Relaxed structures: P63mc GaN(10-10) on Pmn21 Cu2HgSiS4(110)

4 cells of GaN(10-10) on 1 of Cu2HgSiS4(110), with [1-210] along [001]; the film is strained by −1.8% and −4.2% in the plane and +2.0% along its normal. The learned potential PET-MAD placed the film on the substrate, for up to three pairs of terminations. DFT then relaxed up to 6 Å on each side of the interface, with the rest of the substrate held and the rest of the film rigid, and the same atoms of each slab alone.

The interface (20 Cu, 56 Ga, 10 Hg, 56 N, 40 S and 10 Si atoms), relaxed in r2SCAN+rVV10:
192
Lattice="6.249 0 0 0 9.9333 0 0 0 57.6" pbc="T T F"
S 2.653 6.354 7.27
Hg 0.293 6.778 7.786
S 5.318 8.932 7.766
Cu 3.236 8.271 8.262
S 2.356 3.084 8.383
Si 3.094 4.982 8.865
S 5.25 4.908 8.962
Cu 0.268 3.074 9.062
S 2.049 9.687 9.47
Si 6.173 9.505 9.636
S 5.309 1.482 10.008
Cu 3.021 1.746 10.078
S 2.293 5.674 10.76
Cu 0.012 5.895 10.778
Hg 3.151 8.056 11.217
S 5.701 8.095 11.198
Hg 0.061 2.349 12.229
S 2.575 2.302 12.238
Cu 3.132 4.486 12.534
S 5.402 4.717 12.602
Cu 0.008 8.818 13.282
S 2.277 8.924 13.499
Si 3.1 0.942 13.808
S 5.23 0.814 13.958
S 2.106 5.47 14.325
Si 6.225 5.343 14.476
S 5.402 7.294 14.785
Cu 3.132 7.399 15.001
S 2.277 1.568 15.681
Cu 0.008 1.798 15.75
Hg 3.166 3.953 16.117
S 5.702 3.997 16.064
Hg 0.042 8.116 17.065
S 2.578 8.071 17.118
Cu 3.132 0.337 17.432
S 5.402 0.568 17.501
Cu 0.008 4.669 18.181
S 2.277 4.775 18.397
Si 3.1 6.726 18.707
S 5.23 6.598 18.857
S 2.106 1.321 19.224
Si 6.225 1.194 19.374
S 5.402 3.145 19.683
Cu 3.132 3.25 19.9
S 2.277 7.352 20.58
Cu 0.008 7.583 20.649
Hg 3.166 9.737 21.016
S 5.702 9.782 20.963
S 2.578 3.922 22.017
Hg 0.042 3.967 21.964
Cu 3.132 6.121 22.331
S 5.402 6.352 22.4
Cu 0.008 0.52 23.08
S 2.277 0.626 23.296
Si 3.1 2.577 23.606
S 5.23 2.449 23.756
S 2.106 7.106 24.123
Si 6.225 6.978 24.273
S 5.402 8.929 24.582
Cu 3.132 9.034 24.799
S 2.277 3.203 25.479
Cu 0.008 3.434 25.548
Hg 3.211 5.562 25.872
S 5.724 5.665 25.879
Hg 0.019 9.615 26.903
S 2.562 9.668 26.973
S 5.413 2.123 27.195
Cu 3.125 1.997 27.263
Cu 0.003 6.483 27.994
S 2.271 6.239 28.114
Si 3.021 8.174 28.46
S 5.133 8.325 28.887
Si 6.086 3.085 28.973
S 2.079 2.975 29.066
S 5.226 4.917 29.304
S 1.897 8.547 30.237
Cu 3.112 4.631 30.454
S 5.453 1.873 30.574
Hg 2.489 1.216 30.703
Cu 5.763 9.505 30.725
N 2.739 5.033 32.374
Ga 5.811 3.219 32.497
N 5.842 5.067 32.514
Ga 2.682 8.2 32.462
N 2.719 0.173 32.599
Ga 2.713 3.208 32.717
Ga 5.818 8.038 32.699
N 5.833 9.89 32.661
Ga 1.165 5.58 33.345
Ga 4.28 5.579 33.376
N 4.178 7.5 33.427
Ga 1.119 0.65 33.508
Ga 4.301 0.66 33.508
N 1.108 2.557 33.467
N 4.293 2.562 33.512
N 1.201 7.498 33.451
N 1.145 0.068 35.339
N 4.263 0.066 35.339
Ga 1.131 3.16 35.33
N 1.164 5.06 35.276
N 4.259 5.065 35.292
Ga 1.153 8.088 35.32
Ga 4.244 8.089 35.316
Ga 4.275 3.163 35.35
Ga 5.838 5.61 36.24
Ga 5.828 0.641 36.28
Ga 2.704 0.654 36.279
N 2.699 2.566 36.274
N 5.832 2.557 36.282
Ga 2.706 5.61 36.261
N 2.701 7.524 36.283
N 5.824 7.527 36.256
N 2.704 0.081 38.111
N 5.828 0.081 38.111
Ga 2.705 3.131 38.12
Ga 5.83 3.131 38.12
N 2.704 5.047 38.111
N 5.828 5.047 38.111
Ga 2.705 8.098 38.12
Ga 5.83 8.098 38.12
Ga 1.142 0.648 39.078
Ga 4.266 0.648 39.078
N 1.143 2.564 39.087
N 4.268 2.564 39.087
Ga 1.142 5.615 39.078
Ga 4.266 5.615 39.078
N 1.143 7.531 39.087
N 4.268 7.531 39.087
N 1.142 0.081 40.924
N 4.266 0.081 40.924
Ga 1.143 3.131 40.932
Ga 4.268 3.131 40.932
N 1.142 5.047 40.924
N 4.266 5.047 40.924
Ga 1.143 8.098 40.932
Ga 4.268 8.098 40.932
Ga 2.704 0.648 41.89
Ga 5.829 0.648 41.89
N 2.705 2.564 41.899
N 5.83 2.564 41.899
Ga 2.704 5.615 41.89
Ga 5.829 5.615 41.89
N 2.705 7.531 41.899
N 5.83 7.531 41.899
N 2.704 0.081 43.736
N 5.828 0.081 43.736
Ga 2.705 3.131 43.744
Ga 5.83 3.131 43.744
N 2.704 5.047 43.736
N 5.828 5.047 43.736
Ga 2.705 8.098 43.744
Ga 5.83 8.098 43.744
Ga 1.142 0.648 44.702
Ga 4.266 0.648 44.702
N 1.143 2.564 44.711
N 4.268 2.564 44.711
Ga 1.142 5.615 44.702
Ga 4.266 5.615 44.702
N 1.143 7.531 44.711
N 4.268 7.531 44.711
N 1.143 0.071 46.542
N 4.268 0.071 46.542
N 1.143 5.037 46.542
N 4.268 5.037 46.542
Ga 1.144 3.121 46.567
Ga 4.269 3.121 46.567
Ga 1.144 8.088 46.567
Ga 4.269 8.088 46.567
Ga 2.705 0.665 47.461
Ga 5.83 0.665 47.461
N 2.706 2.569 47.53
N 5.83 2.569 47.53
Ga 2.705 5.631 47.461
Ga 5.83 5.631 47.461
N 2.706 7.536 47.53
N 5.83 7.536 47.53
N 2.706 0.057 49.345
N 5.831 0.057 49.345
N 2.706 5.024 49.345
N 5.831 5.024 49.345
Ga 2.708 3.121 49.449
Ga 5.832 3.121 49.449
Ga 2.708 8.087 49.449
Ga 5.832 8.087 49.449
Ga 1.144 0.811 50.056
Ga 4.269 0.811 50.056
Ga 1.144 5.778 50.056
Ga 4.269 5.778 50.056
N 1.145 2.591 50.356
N 4.27 2.591 50.356
N 1.145 7.558 50.356
N 4.27 7.558 50.356

The strained slab of P63mc GaN(10-10) alone (56 Ga and 56 N atoms), relaxed in r2SCAN+rVV10:
112
Lattice="6.249 0 0 0 9.9333 0 0 0 32" pbc="T T F"
N 2.705 0.097 7.062
N 5.83 0.097 7.062
N 2.705 5.063 7.062
N 5.83 5.063 7.062
Ga 2.705 3.28 7.339
Ga 5.83 3.28 7.339
Ga 2.705 8.247 7.339
Ga 5.83 8.247 7.339
Ga 1.143 0.629 7.955
Ga 4.268 0.629 7.955
Ga 1.143 5.595 7.955
Ga 4.268 5.595 7.955
N 1.143 2.533 8.063
N 4.268 2.533 8.063
N 1.143 7.5 8.063
N 4.268 7.5 8.063
N 1.143 0.078 9.883
N 4.267 0.078 9.883
Ga 1.143 3.141 9.945
Ga 4.268 3.141 9.945
N 1.143 5.044 9.883
N 4.267 5.044 9.883
Ga 1.143 8.108 9.945
Ga 4.268 8.108 9.945
Ga 2.705 0.631 10.84
Ga 5.83 0.631 10.84
Ga 2.705 5.598 10.84
Ga 5.83 5.598 10.84
N 2.705 2.548 10.868
N 5.83 2.548 10.868
N 2.705 7.515 10.868
N 5.83 7.515 10.868
N 2.704 0.074 12.7
N 5.828 0.074 12.7
Ga 2.705 3.125 12.709
Ga 5.83 3.125 12.709
N 2.704 5.041 12.7
N 5.828 5.041 12.7
Ga 2.705 8.091 12.709
Ga 5.83 8.091 12.709
Ga 1.142 0.642 13.666
Ga 4.266 0.642 13.666
N 1.143 2.558 13.675
N 4.267 2.558 13.675
Ga 1.142 5.608 13.666
Ga 4.266 5.608 13.666
N 1.143 7.524 13.675
N 4.267 7.524 13.675
N 1.142 0.074 15.512
N 4.266 0.074 15.512
Ga 1.143 3.125 15.521
Ga 4.267 3.125 15.521
N 1.142 5.041 15.512
N 4.266 5.041 15.512
Ga 1.143 8.091 15.521
Ga 4.267 8.091 15.521
Ga 2.704 0.642 16.478
Ga 5.829 0.642 16.478
N 2.705 2.558 16.488
N 5.83 2.558 16.488
Ga 2.704 5.608 16.478
Ga 5.829 5.608 16.478
N 2.705 7.524 16.488
N 5.83 7.524 16.488
N 2.704 0.074 18.324
N 5.828 0.074 18.324
Ga 2.705 3.125 18.333
Ga 5.83 3.125 18.333
N 2.704 5.041 18.324
N 5.828 5.041 18.324
Ga 2.705 8.091 18.333
Ga 5.83 8.091 18.333
Ga 1.142 0.642 19.29
Ga 4.266 0.642 19.29
N 1.143 2.558 19.3
N 4.267 2.558 19.3
Ga 1.142 5.608 19.29
Ga 4.266 5.608 19.29
N 1.143 7.524 19.3
N 4.267 7.524 19.3
N 1.143 0.065 21.13
N 4.268 0.065 21.13
N 1.143 5.031 21.13
N 4.268 5.031 21.13
Ga 1.144 3.115 21.155
Ga 4.269 3.115 21.155
Ga 1.144 8.081 21.155
Ga 4.269 8.081 21.155
Ga 2.705 0.658 22.05
Ga 5.83 0.658 22.05
Ga 2.705 5.625 22.05
Ga 5.83 5.625 22.05
N 2.706 2.563 22.119
N 5.83 2.563 22.119
N 2.706 7.53 22.119
N 5.83 7.53 22.119
N 2.706 0.051 23.933
N 5.831 0.051 23.933
N 2.706 5.018 23.933
N 5.831 5.018 23.933
Ga 2.708 3.114 24.037
Ga 5.832 3.114 24.037
Ga 2.708 8.081 24.037
Ga 5.832 8.081 24.037
Ga 1.144 0.805 24.644
Ga 4.268 0.805 24.644
Ga 1.144 5.771 24.644
Ga 4.268 5.771 24.644
N 1.145 2.585 24.944
N 4.27 2.585 24.944
N 1.145 7.551 24.944
N 4.27 7.551 24.944
